Relaxed structures from a DFT study of the aqueous equilibrium [Cd(H2O)7]²⁺ + C2H3O2⁻ ⇌ [Cd(C2H3O2)(H2O)5]⁺ + 2 H2O; ligand, in any protonation state: acetate

They can include metastable forms and fragments. Learned potentials proposed many of the starting structures.

A dissolved species with 12 outer waters (2 C, 1 Cd, 37 H and 19 O atoms, charge +1, singlet), relaxed in B3LYP-D4 in a continuum of water:
59
pbc="F F F"
Cd 0.649 0.107 0.024
O 2.168 1.557 -0.927
C 2.869 1.511 -1.992
C 3.491 2.814 -2.447
O 3.048 0.465 -2.669
H 2.686 3.487 -2.786
H 4.199 2.658 -3.27
H 3.994 3.308 -1.603
O -0.556 1.867 1.078
O 2.103 0.04 1.823
O -0.636 0.654 -1.859
O 1.258 -2.069 -0.544
O -1.109 -1.172 1.098
H -1.456 1.905 0.676
H -0.078 2.698 0.855
H 2.285 0.956 2.154
H 1.691 -0.442 2.584
H -1.467 0.142 -1.781
H -0.176 0.276 -2.65
H 0.615 -2.367 -1.236
H 2.168 -2.105 -0.947
H -1.306 -0.682 1.931
H -0.7 -2.02 1.384
O -5.153 -2.214 -1.202
H -5.117 -3.173 -1.347
H -5.659 -2.113 -0.38
O 1.366 3.687 0.454
H 1.745 3.02 -0.181
H 1.437 4.556 0.033
O 0.821 -1.352 3.815
H 0.67 -2.128 3.237
H -0.011 -0.837 3.773
O 2.592 2.601 2.661
H 2.092 2.81 3.464
H 2.162 3.127 1.946
O 0.521 -3.283 1.779
H 0.296 -4.221 1.694
H 0.942 -3.016 0.926
O 0.756 -0.63 -3.825
H 1.611 -0.411 -3.394
H 0.447 -1.466 -3.425
O -3.143 1.502 0.175
H -3.098 0.677 -0.357
H -3.63 2.139 -0.369
O -2.682 -1.026 -1.082
H -2.254 -1.226 -0.215
H -3.561 -1.477 -1.096
O 3.721 -1.904 -1.55
H 3.951 -2.509 -2.271
H 3.526 -1.037 -1.988
O -1.341 0.439 3.332
H -0.957 1.11 2.727
H -2.312 0.607 3.289
O -3.985 1.016 2.776
H -4.585 0.255 2.787
H -3.789 1.174 1.822
O -0.681 -2.616 -2.368
H -1.462 -2.142 -2.001
H -0.974 -3.524 -2.536

A dissolved species with 12 outer waters (2 C, 1 Cd, 37 H and 19 O atoms, charge +1, singlet), relaxed in B3LYP-D4 in a continuum of water:
59
pbc="F F F"
Cd -0.326 0.122 -0.28
O -0.207 0.085 -2.613
C -1.095 0.486 -3.454
C -0.843 0.144 -4.905
O -2.124 1.117 -3.122
H -0.886 -0.951 -5.021
H 0.171 0.462 -5.191
H -1.584 0.61 -5.564
O 1.531 -1.278 -0.228
O 1.146 1.954 -0.369
O -2.235 1.509 -0.507
O -0.557 0.413 2.011
O -1.756 -1.752 -0.289
H -2.279 1.468 -1.506
H 1.745 1.779 -1.132
H 1.5 -1.814 -1.052
H -1.76 -2.278 -1.133
H -1.328 -0.066 2.408
H 0.248 0.108 2.5
H 1.702 2.003 0.455
H -2.668 -1.417 -0.134
H 1.514 -1.91 0.532
H -1.907 2.413 -0.268
O -2.744 -0.888 2.967
H -3.331 -0.681 2.199
H -3.178 -0.516 3.749
O -1.274 -3.131 2.046
H -1.746 -2.492 2.617
H -1.428 -2.754 1.148
O 2.409 2.093 1.999
H 3.362 2.342 2.026
H 2.334 1.211 2.423
O 1.016 -2.302 -2.75
H 0.642 -1.395 -2.888
H 1.653 -2.446 -3.466
O 1.384 -2.775 2.043
H 0.41 -2.975 2.126
H 1.856 -3.607 2.198
O -3.929 -0.307 0.579
H -3.469 0.491 0.219
H -4.86 -0.232 0.32
O -1.566 -3.213 -2.552
H -1.656 -4.162 -2.375
H -0.604 -3.067 -2.714
O -0.158 3.09 2.725
H -0.474 2.176 2.551
H 0.805 2.997 2.572
O 2.334 1.209 -2.732
H 2.998 0.509 -2.638
H 1.482 0.733 -2.85
O 5.051 2.904 1.986
H 5.522 2.756 2.822
H 5.577 2.426 1.325
O 1.774 -0.358 3.192
H 1.755 -1.294 2.87
H 1.784 -0.406 4.16
O -0.887 3.811 0.122
H -0.734 3.711 1.09
H -0.112 3.335 -0.248
